Relaxed crystal structures

Tl3Cu3Ta2S8 (C2), relaxed in r2SCAN:
{"group": "C2", "cell": {"a": 19.764, "b": 5.541, "c": 7.39, "beta": 96.35}, "sites": [["Tl", "2a", 0, 0, 0], ["Tl", "4c", 0.1874, 0.5352, 0.2118], ["Cu", "2b", 0, 0.7565, 0.5], ["Cu", "4c", 0.1243, 0.2539, 0.6783], ["Ta", "4c", 0.1291, 0.7536, 0.6893], ["S", "4c", 0.0383, 0.5188, 0.7509], ["S", "4c", 0.0934, 0.9867, 0.4391], ["S", "4c", 0.1615, 1.0104, 0.9259], ["S", "4c", 0.215, 0.5026, 0.6301]]}

YCuS2 (Pnma), relaxed in r2SCAN:
{"group": "Pnma", "cell": {"a": 13.449, "b": 3.947, "c": 6.247}, "sites": [["Y", "4c", 0.1344, 0.25, 0.0025], ["Cu", "4c", 0.4563, 0.25, 0.1215], ["S", "4c", 0.4613, 0.25, 0.7462], ["S", "4c", 0.2977, 0.25, 0.2565]]}

LuCuS2 (P3m1), relaxed in r2SCAN:
{"group": "P3m1", "cell": {"a": 3.84, "c": 6.069}, "sites": [["Lu", "1a", 0, 0, 0], ["Cu", "1b", "1/3", "2/3", 0.6066], ["S", "1b", "1/3", "2/3", 0.2304], ["S", "1c", "2/3", "1/3", 0.733]]}

LuCuSeS (P3m1), relaxed in r2SCAN:
{"group": "P3m1", "cell": {"a": 3.962, "c": 6.173}, "sites": [["Lu", "1a", 0, 0, 0], ["Cu", "1b", "1/3", "2/3", 0.582], ["S", "1b", "1/3", "2/3", 0.2143], ["Se", "1c", "2/3", "1/3", 0.7198]]}

YCuS2 (P3m1), relaxed in r2SCAN:
{"group": "P3m1", "cell": {"a": 3.911, "c": 6.116}, "sites": [["Y", "1a", 0, 0, 0], ["Cu", "1b", "1/3", "2/3", 0.6083], ["S", "1b", "1/3", "2/3", 0.2344], ["S", "1c", "2/3", "1/3", 0.727]]}

YCuSeS (P3m1), relaxed in r2SCAN:
{"group": "P3m1", "cell": {"a": 4.034, "c": 6.193}, "sites": [["Y", "1a", 0, 0, 0], ["Cu", "1b", "1/3", "2/3", 0.5871], ["S", "1b", "1/3", "2/3", 0.2188], ["Se", "1c", "2/3", "1/3", 0.7133]]}

LuCuSeS (P3m1), relaxed in r2SCAN:
{"group": "P3m1", "cell": {"a": 3.892, "c": 6.274}, "sites": [["Lu", "1a", 0, 0, 0], ["Cu", "1b", "1/3", "2/3", 0.6325], ["Se", "1b", "1/3", "2/3", 0.2469], ["S", "1c", "2/3", "1/3", 0.746]]}

Lu2Cu2SeS3 (P3m1), relaxed in r2SCAN:
{"group": "P3m1", "cell": {"a": 3.865, "c": 12.347}, "sites": [["Lu", "1a", 0, 0, 0], ["Lu", "1a", 0, 0, 0.5119], ["Cu", "1b", "1/3", "2/3", 0.3221], ["Cu", "1b", "1/3", "2/3", 0.8094], ["Se", "1b", "1/3", "2/3", 0.1264], ["S", "1b", "1/3", "2/3", 0.6243], ["S", "1c", "2/3", "1/3", 0.3809], ["S", "1c", "2/3", "1/3", 0.8704]]}
